Relaxed point defects in LiCu4Mg10In5Te20 (I-4)

Each is one defect in a periodic cell, named by the atoms that it adds and removes. Nearby atoms may have rearranged, and its site needn't be the most stable one. Unless it was free, the lattice is the bulk crystal's, which may come from another functional.

Cu in place of one Mg atom (Cu9In10Li2Mg19Te40, charge -1), relaxed in r2SCAN+rVV10:
80
Lattice="0 0 12.6682 14.182 0 0 0 14.182 0" pbc="T T T"
Mg 4.272 1.396 0.017
Cu 2.829 5.633 0.003
Mg 7.095 7.091 0
Cu 11.357 8.549 -0.001
Cu 5.636 11.356 0
Mg 9.921 12.79 0.016
Te 6.522 2.164 1.469
Te 10.579 3.465 1.486
Te 0.823 4.994 1.518
Te 4.849 6.334 1.477
Te 9.339 7.854 1.476
Te 13.36 9.197 1.517
Te 3.608 10.722 1.488
Te 7.671 12.02 1.467
Te 2.102 0.69 1.583
Te 12.09 13.5 1.584
Mg 5.657 4.227 3.134
In 9.964 5.655 3.125
In 4.218 8.53 3.127
Mg 8.528 9.956 3.137
In 7.089 -0.001 3.178
Mg 0.001 7.095 3.159
Mg 11.389 1.426 3.256
In 1.363 2.826 3.258
In 12.818 11.362 3.26
Mg 2.798 12.761 3.254
Te 7.781 4.985 4.758
Te 12.116 6.234 4.838
Te 2.068 7.947 4.841
Te 6.403 9.193 4.759
Te 9.261 0.572 4.864
Te 3.599 3.467 4.856
Te 10.584 10.714 4.858
Te 4.922 13.61 4.867
Te 13.472 2.095 4.965
Te 0.716 12.086 4.963
Cu 0.006 -0.001 6.331
Mg 8.493 2.806 6.332
Cu 12.762 4.177 6.302
Mg 2.81 5.694 6.331
Li 7.096 7.089 6.333
Mg 11.38 8.487 6.331
Cu 1.424 10.005 6.306
Mg 5.697 11.376 6.333
Cu 4.183 1.425 6.366
Cu 10.007 12.761 6.367
Te 2.1 0.715 7.702
Te 12.091 13.468 7.699
Te 6.24 2.072 7.826
Te 10.717 3.6 7.809
Te 0.576 4.924 7.799
Te 13.611 9.261 7.801
Te 3.47 10.585 7.81
Te 7.948 12.116 7.826
Te 4.99 6.405 7.908
Te 9.198 7.782 7.908
In 11.362 1.363 9.405
Mg 1.427 2.797 9.409
Mg 12.758 11.385 9.411
In 2.824 12.821 9.409
Mg 7.093 0.002 9.507
In 5.653 4.221 9.54
Mg 9.955 5.654 9.53
In 14.18 7.091 9.489
Mg 4.227 8.527 9.532
In 8.526 9.965 9.54
Te 9.196 0.821 11.147
Te 13.5 2.096 11.08
Te 0.687 12.081 11.082
Te 3.464 3.606 11.18
Te 7.851 4.846 11.191
Te 12.019 6.513 11.199
Te 2.163 7.664 11.2
Te 6.331 9.336 11.192
Te 10.718 10.576 11.179
Te 4.992 13.36 11.15
Mg 12.793 4.264 12.649
Li 0.006 -0.001 12.665
Cu 8.554 2.825 12.663
Mg 1.396 9.915 12.651

Cu in place of one In atom (Cu9In9Li2Mg20Te40, charge -2), relaxed in r2SCAN+rVV10:
80
Lattice="0 0 12.6682 14.182 0 0 0 14.182 0" pbc="T T T"
Mg 7.091 7.089 -0.001
Te 6.51 2.168 1.468
Te 10.573 3.493 1.464
Te 0.824 5.019 1.48
Te 4.843 6.323 1.463
Te 9.338 7.857 1.465
Te 13.356 9.164 1.479
Te 3.609 10.69 1.467
Te 7.675 12.016 1.469
Te 2.106 0.696 1.58
Te 12.08 13.487 1.574
Mg 5.656 4.246 3.137
In 9.976 5.678 3.13
In 4.198 8.501 3.129
Mg 8.526 9.935 3.138
In 7.089 0.001 3.166
Mg 11.339 1.435 3.192
In 1.41 2.888 3.204
Mg -0.001 7.092 3.168
In 12.768 11.295 3.201
Mg 2.846 12.745 3.197
Te 7.786 4.982 4.757
Te 6.393 9.192 4.753
Te 9.258 0.58 4.86
Te 13.415 2.245 4.869
Te 3.599 3.48 4.866
Te 12.107 6.263 4.853
Te 2.071 7.915 4.857
Te 10.583 10.699 4.867
Te 0.764 11.932 4.867
Te 4.925 13.595 4.864
Cu 4.238 1.442 6.337
Mg 8.504 2.82 6.345
Li 7.093 7.089 6.333
Mg 5.682 11.353 6.345
Cu 9.946 12.738 6.339
Mg 0.002 14.18 6.333
Cu 12.816 4.277 6.394
Mg 2.717 5.659 6.423
Mg 11.469 8.521 6.423
Cu 1.367 9.907 6.396
Te 2.228 0.774 7.832
Te 6.262 2.088 7.84
Te 10.72 3.622 7.812
Te 3.463 10.561 7.814
Te 7.921 12.095 7.839
Te 11.957 13.409 7.832
Te 0.528 5.082 7.92
Te 4.983 6.412 7.889
Te 9.201 7.773 7.887
Te 13.653 9.105 7.923
Mg 1.373 2.964 9.401
Mg 12.809 11.219 9.408
Mg 7.091 -0.001 9.5
In 11.348 1.444 9.459
In 5.644 4.259 9.542
Cu -0.001 7.096 9.5
In 8.53 9.922 9.541
In 2.832 12.739 9.46
Mg 10.057 5.719 9.592
Mg 4.124 8.462 9.595
Te 13.502 2.109 11.108
Te 12.17 6.565 11.078
Te 2.01 7.615 11.081
Te 0.683 12.07 11.112
Te 9.177 0.829 11.162
Te 3.466 3.624 11.187
Te 7.865 4.867 11.162
Te 6.313 9.314 11.168
Te 10.707 10.553 11.185
Te 5.004 13.351 11.162
Mg 12.752 4.376 12.573
Cu 2.806 5.715 12.61
Cu 11.364 8.459 12.606
Mg 1.431 9.803 12.578
Li 0.005 0.001 12.664
Mg 4.268 1.408 12.657
Cu 8.533 2.857 12.659
Cu 5.647 11.326 12.664
Mg 9.917 12.771 12.655

Cu in place of one In atom (Cu9In9Li2Mg20Te40, charge -1, atomic moments summing to 0.8 μB), relaxed in r2SCAN+rVV10:
80
Lattice="0 0 12.6682 14.182 0 0 0 14.182 0" pbc="T T T"
Mg 4.275 1.395 0.001
Cu 8.54 2.854 0.001
Cu 5.642 11.326 0.002
Mg 9.916 12.777 0.001
Li 0.002 14.171 0
Te 3.582 10.669 1.43
Te 6.515 2.167 1.47
Te 10.579 3.493 1.472
Te 0.827 5.019 1.487
Te 4.828 6.333 1.45
Te 9.335 7.85 1.47
Te 13.346 9.16 1.479
Te 7.668 12.014 1.47
Te 2.099 0.694 1.578
Te 12.081 13.504 1.588
Mg 5.653 4.243 3.127
In 9.971 5.672 3.134
In 4.196 8.515 3.124
Mg 8.522 9.938 3.137
In 7.092 0.002 3.168
Mg 11.345 1.45 3.221
In 1.429 2.885 3.203
Mg 0.001 7.094 3.168
In 12.758 11.308 3.199
Mg 2.842 12.734 3.182
Te 6.387 9.189 4.746
Te 7.782 4.99 4.752
Te 9.258 0.585 4.868
Te 13.445 2.272 4.902
Te 3.605 3.48 4.869
Te 12.112 6.278 4.859
Te 2.071 7.922 4.854
Te 10.582 10.701 4.867
Te 0.759 11.928 4.861
Te 4.918 13.594 4.852
Cu 4.246 1.438 6.332
Mg 8.509 2.831 6.342
Li 7.101 7.096 6.326
Mg 5.684 11.359 6.333
Cu 9.945 12.739 6.335
Mg 0.009 14.175 6.34
Cu 12.804 4.299 6.413
Mg 2.753 5.674 6.399
Mg 11.456 8.532 6.422
Cu 1.37 9.91 6.392
Te 2.237 0.777 7.829
Te 6.269 2.083 7.834
Te 10.731 3.628 7.839
Te 3.459 10.572 7.807
Te 7.919 12.099 7.832
Te 11.955 13.412 7.824
Te 0.567 5.074 7.936
Te 5.001 6.404 7.883
Te 9.202 7.782 7.892
Te 13.661 9.115 7.928
Mg 1.39 2.929 9.436
Mg 12.78 11.236 9.413
In 11.349 1.429 9.471
In 5.665 4.25 9.535
Cu 14.136 7.085 9.484
In 8.51 9.934 9.538
In 2.836 12.746 9.464
Mg 7.094 14.18 9.501
Mg 10.038 5.733 9.59
Mg 4.14 8.466 9.551
Te 2.006 7.559 11.039
Te 13.503 2.1 11.119
Te 12.173 6.565 11.1
Te 0.671 12.063 11.099
Te 9.177 0.83 11.167
Te 3.489 3.614 11.19
Te 7.876 4.862 11.173
Te 6.295 9.315 11.17
Te 10.694 10.551 11.187
Te 5.006 13.346 11.163
Mg 1.388 9.789 12.549
Mg 12.762 4.356 12.594
Cu 2.814 5.702 12.6
Cu 11.354 8.47 12.615
Mg 7.089 7.089 12.658

Mg in place of one Te atom (Cu8In10Li2Mg21Te39, charge +2), relaxed in r2SCAN+rVV10:
80
Lattice="0 0 12.6682 14.182 0 0 0 14.182 0" pbc="T T T"
Cu 8.563 2.862 0.027
Mg 7.147 7.097 0.022
Cu 11.382 8.552 0.03
Cu 5.721 11.302 0.021
Mg 12.82 4.414 0.093
Cu 2.827 5.728 0.069
Mg 1.417 9.918 0.05
Mg 9.833 12.761 0.118
Mg 0.463 0.454 0.599
Te 10.583 3.527 1.492
Te 4.913 6.303 1.481
Te 9.366 7.882 1.507
Te 13.403 9.127 1.53
Te 3.683 10.66 1.485
Te 6.609 2.178 1.59
Te 0.886 4.953 1.566
Te 7.672 11.972 1.566
Te 12.162 13.552 1.586
In 1.441 2.327 2.715
Mg 5.639 4.237 3.223
In 9.954 5.69 3.169
Mg 0.067 7.021 3.209
In 4.293 8.436 3.154
Mg 8.551 9.904 3.233
In 12.784 11.254 3.209
In 7.154 14.151 3.243
Mg 11.34 1.526 3.276
Mg 3.074 12.213 3.627
Te 3.452 3.306 4.634
Te 13.518 2.288 4.764
Te 7.781 5.026 4.809
Te 6.4 9.217 4.83
Te 9.314 0.581 4.923
Te 12.115 6.314 4.857
Te 2.129 7.922 4.864
Te 10.619 10.775 4.905
Te 0.695 12.007 4.921
Te 4.976 13.644 4.942
Mg 2.798 5.537 6.208
Mg 14.16 0.137 6.347
Cu 4.252 1.549 6.323
Mg 8.489 2.836 6.339
Cu 12.817 4.279 6.271
Cu 1.521 9.974 6.313
Li 7.121 7.123 6.395
Mg 11.43 8.542 6.384
Mg 5.765 11.4 6.42
Cu 10.042 12.784 6.433
Te 2.26 0.814 7.814
Te 10.767 3.687 7.756
Te 0.606 4.907 7.82
Te 4.935 6.38 7.824
Te 13.713 9.255 7.834
Te 6.264 2.1 7.858
Te 9.243 7.838 7.933
Te 3.487 10.636 7.859
Te 8.006 12.134 7.886
Te 12.042 13.437 7.963
In 11.271 1.553 9.407
Mg 7.134 0.023 9.514
Mg 1.478 2.877 9.491
In 5.678 4.297 9.511
Mg 9.962 5.705 9.547
In 0.065 7.065 9.528
Mg 4.276 8.499 9.503
Mg 12.911 11.245 9.524
In 2.897 12.85 9.467
In 8.594 9.987 9.586
Te 9.235 0.832 11.223
Te 13.521 2.141 11.191
Te 3.492 3.704 11.232
Te 7.868 4.849 11.19
Te 12.036 6.554 11.189
Te 2.212 7.729 11.212
Te 6.381 9.322 11.182
Te 5.054 13.335 11.22
Te 10.794 10.635 11.259
Te 0.767 12.319 11.335
Li 12.414 13.667 11.336
Mg 4.7 1.577 12.428

Mg in place of one Te atom (Cu8In10Li2Mg21Te39, charge +4), relaxed in r2SCAN+rVV10:
80
Lattice="0 0 12.6682 14.182 0 0 0 14.182 0" pbc="T T T"
Cu 8.45 2.854 0.015
Mg 1.501 9.881 0.018
Cu 5.693 11.286 0.086
Te 4.955 6.212 1.345
Te 10.509 3.551 1.419
Te 0.835 5.116 1.384
Te 13.352 9.184 1.381
Te 9.326 7.888 1.467
Te 7.733 11.998 1.467
Te 6.514 2.15 1.571
Te 3.628 10.756 1.553
Te 12.081 13.491 1.667
In 4.314 8.381 2.875
In 9.896 5.701 3.104
Mg 14.134 7.187 3.101
Mg 11.057 1.525 3.167
Mg 5.701 4.262 3.164
Mg 8.44 9.913 3.151
In 12.576 11.08 3.214
In 7.037 14.083 3.171
Mg 0.016 14.158 3.272
In 1.279 3.604 3.606
Mg 3.385 11.184 4.331
Te 2.142 7.94 4.677
Te 6.219 9.35 4.736
Te 13.385 2.142 4.831
Te 7.767 5.078 4.795
Te 12.118 6.25 4.754
Te 0.636 12.004 4.82
Te 4.769 13.614 4.769
Te 9.168 0.558 4.893
Te 3.647 3.486 4.948
Te 10.479 10.665 4.928
Mg 8.46 2.856 6.297
Li 7.119 7.265 6.259
Cu 1.627 9.897 6.258
Cu 9.988 12.762 6.318
Cu 4.288 1.399 6.364
Cu 12.753 4.355 6.361
Mg 2.887 5.819 6.388
Mg 11.414 8.439 6.352
Mg 5.865 11.618 6.394
Mg 0.019 14.147 6.625
Te 10.733 3.607 7.733
Te 13.719 9.266 7.683
Te 3.576 10.669 7.719
Te 6.267 2.098 7.83
Te 0.634 4.96 7.754
Te 2.288 0.808 7.851
Te 5.082 6.496 7.856
Te 9.21 7.802 7.882
Te 8.054 12.14 7.898
Te 11.92 13.425 7.885
Mg 1.418 2.904 9.448
Mg 12.811 11.251 9.413
In 2.892 12.787 9.45
Mg 7.126 0.015 9.493
In 11.304 1.496 9.461
In 5.679 4.308 9.465
Mg 9.953 5.667 9.469
In 0.014 7.124 9.456
Mg 4.267 8.55 9.493
In 8.545 9.93 9.56
Te 0.768 11.978 11.048
Te 13.502 2.175 11.093
Te 3.488 3.651 11.136
Te 7.872 4.824 11.127
Te 12.013 6.557 11.121
Te 2.194 7.68 11.142
Te 9.176 0.885 11.183
Te 6.33 9.344 11.182
Te 10.755 10.566 11.17
Te 5.06 13.255 11.165
Li 13.616 13.947 12.129
Mg 4.77 1.535 12.262
Mg 9.837 12.769 12.539
Mg 12.71 4.339 12.616
Cu 2.895 5.686 12.594
Mg 7.18 7.093 12.56
Cu 11.306 8.52 12.63

Mg in place of one Te atom (Cu8In10Li2Mg21Te39, charge -2), relaxed in r2SCAN+rVV10:
80
Lattice="0 0 12.6682 14.182 0 0 0 14.182 0" pbc="T T T"
Cu 8.48 2.715 0.028
Mg 12.745 4.245 0.018
Mg 7.152 6.998 0.038
Mg 9.819 12.386 0.207
Mg 4.358 1.515 0.293
Mg 6.949 12.078 1.138
Te 10.512 3.473 1.482
Te 0.811 4.995 1.481
Te 4.847 6.355 1.457
Te 9.401 7.803 1.451
Te 13.42 9.231 1.464
Te 12.05 13.461 1.525
Te 2.049 0.695 1.608
Te 3.574 10.734 1.594
Te 6.558 2.299 1.71
Mg 8.765 10.262 2.642
Mg 14.177 7.098 3.1
Mg 11.212 1.367 3.183
In 1.376 2.864 3.243
Mg 5.685 4.36 3.232
In 9.945 5.641 3.172
In 4.295 8.515 3.153
In 12.787 11.361 3.214
In 6.983 13.946 3.186
Mg 2.885 12.881 3.346
Te 6.624 9.402 4.433
Te 13.298 2.276 4.801
Te 12.12 6.294 4.843
Te 2.087 7.859 4.762
Te 10.533 10.772 4.789
Te 9.182 0.607 4.902
Te 3.576 3.524 4.853
Te 7.797 5.09 4.891
Te 0.743 11.965 4.9
Te 4.822 13.689 5.109
Li 7.04 7.339 6.249
Mg 14.056 0.059 6.321
Mg 11.317 8.545 6.301
Cu 1.384 9.847 6.255
Mg 5.641 11.291 6.256
Mg 8.444 2.805 6.386
Cu 12.697 4.261 6.371
Mg 2.779 5.689 6.377
Cu 9.896 12.773 6.359
Cu 4.08 1.573 6.475
Te 3.487 10.333 7.646
Te 1.966 0.948 7.776
Te 0.545 4.945 7.845
Te 13.561 9.291 7.776
Te 7.865 12.085 7.833
Te 6.212 2.029 7.911
Te 10.699 3.546 7.885
Te 5.018 6.345 7.881
Te 9.173 7.776 7.895
Te 11.906 13.386 7.873
In 3.82 13.078 8.927
Mg 9.946 5.656 9.535
In 14.174 7.147 9.476
Mg 4.202 8.46 9.47
In 8.637 9.999 9.515
Mg 13.086 11.445 9.524
In 11.268 1.347 9.591
Mg 1.345 2.878 9.552
In 5.669 4.199 9.567
Mg 6.979 14.082 9.605
Te 1.186 12.177 10.844
Te 6.4 9.174 11.109
Te 10.885 10.523 11.098
Te 13.46 2.039 11.203
Te 3.492 3.574 11.235
Te 7.882 4.773 11.204
Te 12.038 6.479 11.183
Te 2.154 7.687 11.209
Te 9.15 0.624 11.303
Te 5.448 13.395 11.823
Cu 5.05 10.949 12.233
Mg 1.41 10.062 12.526
Cu 2.826 5.637 12.647
Cu 11.408 8.52 12.647
Li 0.069 13.958 12.559

Mg in place of one Te atom (Cu8In10Li2Mg21Te39, charge +3, atomic moments summing to 0.6 μB), relaxed in r2SCAN+rVV10:
80
Lattice="0 0 12.6682 14.182 0 0 0 14.182 0" pbc="T T T"
Cu 8.471 2.87 0.029
Mg 1.475 9.872 0.022
Cu 5.694 11.289 0.073
Te 10.536 3.527 1.441
Te 4.918 6.196 1.358
Te 13.372 9.126 1.447
Te 7.744 12.006 1.448
Te 0.851 5.01 1.461
Te 9.313 7.871 1.469
Te 3.63 10.738 1.546
Te 6.514 2.163 1.565
Te 12.183 13.539 1.695
In 4.291 8.368 2.901
In 1.526 2.778 3.022
In 9.899 5.681 3.114
Mg 8.441 9.917 3.142
Mg 0.297 0.156 3.178
Mg 5.676 4.244 3.203
Mg 14.162 7.061 3.155
In 12.633 11.129 3.209
In 7.03 14.086 3.159
Mg 11.165 1.541 3.262
Mg 3.342 11.237 4.3
Te 2.119 7.991 4.706
Te 6.229 9.341 4.733
Te 3.565 3.468 4.835
Te 7.763 5.077 4.801
Te 12.078 6.267 4.802
Te 0.631 12.094 4.814
Te 4.781 13.621 4.781
Te 9.158 0.57 4.874
Te 13.384 2.257 4.876
Te 10.49 10.699 4.893
Cu 1.582 9.998 6.237
Cu 4.261 1.473 6.312
Mg 8.427 2.844 6.302
Mg 2.804 5.75 6.285
Li 7.096 7.255 6.283
Cu 9.964 12.778 6.314
Cu 12.696 4.335 6.382
Mg 11.394 8.49 6.354
Mg 5.848 11.601 6.391
Mg 14.107 0.092 6.561
Te 13.703 9.307 7.701
Te 3.558 10.678 7.726
Te 2.262 0.81 7.81
Te 6.246 2.067 7.841
Te 10.685 3.592 7.769
Te 0.589 4.978 7.762
Te 5.006 6.441 7.803
Te 9.199 7.82 7.897
Te 8.038 12.135 7.903
Te 11.897 13.423 7.894
Mg 1.408 2.909 9.42
Mg 4.257 8.528 9.45
Mg 12.798 11.286 9.449
In 2.862 12.807 9.438
Mg 7.123 0.008 9.519
In 11.292 1.474 9.489
In 5.664 4.296 9.454
Mg 9.947 5.685 9.489
In 0.017 7.147 9.462
In 8.547 9.943 9.587
Te 13.493 2.197 11.079
Te 3.468 3.661 11.134
Te 7.853 4.832 11.132
Te 12.016 6.564 11.131
Te 2.205 7.689 11.137
Te 0.754 12.01 11.08
Te 9.17 0.87 11.217
Te 6.307 9.334 11.166
Te 10.752 10.575 11.212
Te 5.032 13.269 11.171
Mg 4.728 1.544 12.29
Li 13.908 14.092 12.313
Mg 12.761 4.364 12.648
Cu 2.82 5.674 12.617
Mg 7.141 7.089 12.586
Mg 9.937 12.809 12.622
Cu 11.324 8.523 12.662

Mg in place of one Cu atom (Cu7In10Li2Mg21Te40, charge +1), relaxed in r2SCAN+rVV10:
80
Lattice="0 0 12.6682 14.182 0 0 0 14.182 0" pbc="T T T"
Li 0.008 0.012 0.004
Mg 4.254 1.468 0.044
Cu 2.825 5.656 0
Mg 7.118 7.025 0.037
Cu 11.344 8.518 0.007
Mg 5.65 11.344 0
Te 6.525 2.176 1.466
Te 10.561 3.479 1.466
Te 0.826 5.014 1.497
Te 4.842 6.321 1.471
Te 9.335 7.842 1.484
Te 13.335 9.168 1.513
Te 2.096 0.695 1.574
Te 3.49 10.653 1.58
Te 7.802 12.062 1.574
Te 12.109 13.504 1.578
Mg 5.667 4.234 3.142
In 9.96 5.648 3.133
In 7.083 0.079 3.225
Mg 11.328 1.433 3.195
In 1.416 2.871 3.209
Mg 14.178 7.083 3.163
In 4.235 8.441 3.192
Mg 8.556 9.895 3.182
In 12.749 11.326 3.21
Mg 2.812 12.809 3.253
Te 7.779 5.002 4.758
Te 12.107 6.259 4.83
Te 6.405 9.188 4.773
Te 9.27 0.594 4.88
Te 13.413 2.248 4.854
Te 3.605 3.461 4.855
Te 2.061 7.899 4.857
Te 10.586 10.718 4.886
Te 0.739 11.94 4.884
Te 4.923 13.602 4.872
Mg 14.157 0.012 6.328
Cu 4.248 1.444 6.332
Mg 8.5 2.84 6.327
Cu 12.74 4.255 6.333
Li 7.099 7.088 6.332
Mg 11.391 8.483 6.337
Cu 1.438 9.921 6.337
Mg 5.692 11.366 6.323
Cu 9.93 12.75 6.34
Mg 2.808 5.666 6.352
Te 2.221 0.781 7.79
Te 6.263 2.099 7.811
Te 10.718 3.618 7.808
Te 0.571 4.921 7.809
Te 13.61 9.254 7.815
Te 3.468 10.574 7.797
Te 7.915 12.108 7.824
Te 11.935 13.429 7.819
Te 4.999 6.391 7.879
Te 9.207 7.762 7.884
In 2.778 12.75 9.399
Mg 7.142 0.042 9.453
In 11.332 1.444 9.46
Mg 1.414 2.861 9.474
In 5.66 4.234 9.533
Mg 9.958 5.663 9.54
In 14.168 7.079 9.5
Mg 4.183 8.477 9.487
In 8.594 9.958 9.477
Mg 12.753 11.325 9.456
Te 13.496 2.092 11.105
Te 6.378 9.197 11.087
Te 0.672 12.096 11.1
Te 4.96 13.488 11.063
Te 9.181 0.824 11.165
Te 3.476 3.647 11.186
Te 7.856 4.832 11.18
Te 12.016 6.507 11.205
Te 2.156 7.671 11.193
Te 10.708 10.544 11.2
Mg 1.332 9.887 12.625
Mg 9.978 12.802 12.644
Cu 8.545 2.834 12.66
Mg 12.785 4.27 12.659

In in place of one Te atom (Cu8In11Li2Mg20Te39, charge +1), relaxed in r2SCAN+rVV10:
80
Lattice="0 0 12.6682 14.182 0 0 0 14.182 0" pbc="T T T"
Li 14.171 0.074 0.035
Mg 4.278 1.397 0.024
Cu 8.514 2.85 0.014
Cu 2.923 5.615 0.025
Cu 5.627 11.365 0.023
Mg 12.797 4.208 0.059
Mg 9.898 12.884 0.089
Te 6.504 2.171 1.488
Te 10.534 3.5 1.5
Te 0.925 4.83 1.474
Te 4.914 6.327 1.484
Te 7.649 12.045 1.486
Te 2.14 0.594 1.584
Te 9.354 7.924 1.623
Te 3.669 10.72 1.59
Te 12.066 13.643 1.566
In 12.678 8.486 1.725
In 12.721 11.186 2.819
In 7.063 0.016 3.201
In 1.47 2.717 3.242
Mg 5.659 4.213 3.157
In 9.933 5.609 3.203
In 4.238 8.465 3.158
Mg 11.3 1.457 3.268
Mg 0.068 6.639 3.308
Mg 8.49 10.092 3.268
Mg 2.818 12.747 3.335
Te 7.74 5.016 4.805
Te 2.02 7.936 4.803
Te 6.379 9.178 4.806
Te 10.619 10.817 4.838
Te 0.618 11.909 4.755
Te 9.223 0.598 4.897
Te 13.427 2.253 4.89
Te 3.607 3.471 4.887
Te 12.039 6.276 4.942
Te 4.925 13.608 4.927
Mg 2.823 5.723 6.333
Mg 11.318 8.616 6.332
Cu 1.411 9.996 6.281
Mg 14.141 14.118 6.286
Cu 4.252 1.46 6.374
Mg 8.472 2.829 6.352
Cu 12.758 4.245 6.393
Li 7.121 7.121 6.394
Mg 5.661 11.353 6.374
Cu 9.905 12.761 6.365
Te 2.189 0.771 7.769
Te 10.71 3.605 7.824
Te 0.599 4.964 7.818
Te 13.597 9.294 7.787
Te 3.41 10.569 7.826
Te 11.922 13.431 7.832
Te 6.257 2.099 7.866
Te 4.996 6.419 7.911
Te 7.899 12.112 7.859
Te 9.218 7.809 7.957
In 2.833 12.804 9.429
Mg 7.066 0.006 9.518
In 11.309 1.425 9.486
Mg 1.428 2.865 9.451
Mg 9.939 5.654 9.531
In 0.001 7.15 9.46
Mg 4.224 8.507 9.541
Mg 12.74 11.332 9.457
In 5.669 4.251 9.554
In 8.491 9.981 9.558
Te 13.501 2.118 11.076
Te 0.641 12.147 11.106
Te 9.139 0.852 11.17
Te 3.49 3.61 11.186
Te 7.861 4.878 11.215
Te 12.065 6.444 11.199
Te 2.145 7.628 11.243
Te 6.312 9.348 11.217
Te 10.689 10.632 11.239
Te 4.975 13.351 11.167
Cu 10.91 8.367 12.327
Mg 1.844 10.086 12.365
Mg 7.129 7.126 12.662

In in place of one Te atom (Cu8In11Li2Mg20Te39, charge +3), relaxed in r2SCAN+rVV10:
80
Lattice="0 0 12.6682 14.182 0 0 0 14.182 0" pbc="T T T"
Mg 1.416 9.934 0.008
Cu 5.602 11.322 0.082
Te 4.895 6.267 1.314
Te 10.51 3.523 1.445
Te 0.833 4.971 1.434
Te 13.349 9.157 1.439
Te 7.69 12.023 1.411
Te 6.485 2.177 1.517
Te 9.3 7.894 1.472
Te 3.541 10.878 1.597
Te 12.138 13.538 1.588
In 2.387 13.83 2.793
In 4.233 8.4 2.878
Mg 5.674 4.284 3.133
In 9.907 5.696 3.103
Mg 14.12 7.081 3.108
Mg 8.472 9.983 3.125
In 12.677 11.268 3.128
In 7.073 14.124 3.121
Mg 11.215 1.449 3.16
In 1.298 3.035 3.364
Mg 3.45 10.96 4.551
Te 2.099 7.951 4.707
Te 6.199 9.379 4.703
Te 0.741 12.062 4.745
Te 3.609 3.449 4.838
Te 7.739 5.092 4.765
Te 12.072 6.288 4.796
Te 10.55 10.73 4.849
Te 4.795 13.578 4.787
Te 9.172 0.6 4.85
Te 13.325 2.216 4.872
Cu 1.495 9.994 6.218
Cu 4.256 1.426 6.321
Mg 8.45 2.879 6.285
Cu 12.718 4.297 6.302
Mg 2.821 5.734 6.319
Li 7.072 7.265 6.255
Mg 11.368 8.514 6.334
Cu 9.982 12.795 6.271
Mg 14.159 0.026 6.404
Mg 5.848 11.54 6.506
Te 0.567 5.001 7.738
Te 13.657 9.324 7.718
Te 3.506 10.645 7.747
Te 2.231 0.817 7.781
Te 6.255 2.077 7.811
Te 10.701 3.623 7.752
Te 5.011 6.455 7.817
Te 11.935 13.447 7.82
Te 9.162 7.842 7.88
Te 8.059 12.179 7.896
In 11.294 1.469 9.442
Mg 1.369 2.924 9.392
In 5.667 4.285 9.448
Mg 12.746 11.33 9.442
In 2.806 12.828 9.426
Mg 7.112 0.037 9.523
Mg 9.939 5.697 9.465
In 14.169 7.155 9.458
Mg 4.229 8.5 9.492
In 8.519 9.965 9.58
Te 13.489 2.158 11.061
Te 3.445 3.674 11.101
Te 7.846 4.845 11.123
Te 12 6.559 11.135
Te 0.702 12.077 11.079
Te 4.991 13.288 11.142
Te 9.177 0.862 11.185
Te 2.156 7.715 11.17
Te 6.271 9.37 11.176
Te 10.714 10.575 11.195
Mg 4.645 1.545 12.291
Li 14.044 14.165 12.491
Mg 12.711 4.317 12.609
Cu 2.809 5.676 12.599
Mg 7.158 7.124 12.556
Cu 11.308 8.533 12.648
Cu 8.482 2.862 12.657
Mg 9.963 12.818 12.653

In in place of one Te atom (Cu8In11Li2Mg20Te39, charge -1, atomic moments summing to 0.8 μB), relaxed in r2SCAN+rVV10:
80
Lattice="0 0 12.6682 14.182 0 0 0 14.182 0" pbc="T T T"
Cu 8.488 2.809 0.028
Mg 12.773 4.258 0.034
Cu 2.832 5.651 0.021
Mg 7.097 7.061 0.033
Cu 11.325 8.505 0.023
Mg 1.372 9.9 0.009
Mg 9.948 12.685 0.037
Li 14.177 14.173 0.016
Mg 4.336 1.429 0.088
In 7.504 11.799 1.154
Te 10.552 3.435 1.488
Te 0.821 5.016 1.528
Te 4.84 6.35 1.503
Te 9.329 7.815 1.512
Te 13.332 9.172 1.529
Te 3.562 10.719 1.525
Te 2.098 0.689 1.574
Te 6.514 2.188 1.56
Te 12.087 13.5 1.609
In 7.146 13.888 3.019
In 9.94 5.612 3.136
Mg 8.538 9.974 3.097
In 1.427 2.848 3.222
Mg 5.671 4.24 3.153
Mg 14.177 7.095 3.193
In 4.244 8.537 3.153
In 12.75 11.333 3.237
Mg 11.264 1.395 3.271
Mg 2.897 12.823 3.28
Te 7.769 5.019 4.8
Te 12.087 6.265 4.844
Te 6.406 9.248 4.773
Te 9.195 0.608 4.897
Te 13.403 2.251 4.864
Te 3.597 3.478 4.877
Te 2.08 7.932 4.855
Te 10.559 10.75 4.886
Te 0.757 11.964 4.88
Te 4.923 13.691 4.918
Mg 8.465 2.815 6.345
Mg 2.789 5.685 6.343
Li 7.085 7.138 6.331
Mg 11.347 8.504 6.334
Mg 5.645 11.443 6.312
Mg 14.149 0.018 6.353
Cu 4.221 1.484 6.407
Cu 12.728 4.262 6.354
Cu 1.442 9.949 6.353
Cu 9.921 12.799 6.357
Te 2.182 0.811 7.839
Te 10.697 3.625 7.824
Te 0.565 4.932 7.831
Te 13.597 9.248 7.799
Te 3.457 10.604 7.829
Te 7.902 12.116 7.844
Te 6.255 2.072 7.897
Te 4.984 6.369 7.877
Te 9.185 7.79 7.91
Te 11.934 13.438 7.852
In 11.276 1.447 9.5
Mg 1.399 2.878 9.519
Mg 9.937 5.681 9.544
In 14.157 7.098 9.521
Mg 4.177 8.477 9.469
In 8.508 9.972 9.54
Mg 12.774 11.325 9.455
In 2.84 12.804 9.472
In 5.66 4.234 9.572
Mg 7.101 14.163 9.558
Te 13.473 2.093 11.129
Te 6.295 9.202 11.104
Te 0.681 12.076 11.113
Te 9.177 0.779 11.238
Te 3.48 3.617 11.225
Te 7.864 4.837 11.208
Te 12.009 6.489 11.224
Te 2.153 7.669 11.206
Te 10.736 10.501 11.156
Te 4.989 13.341 11.205
Cu 5.4 11.16 12.476
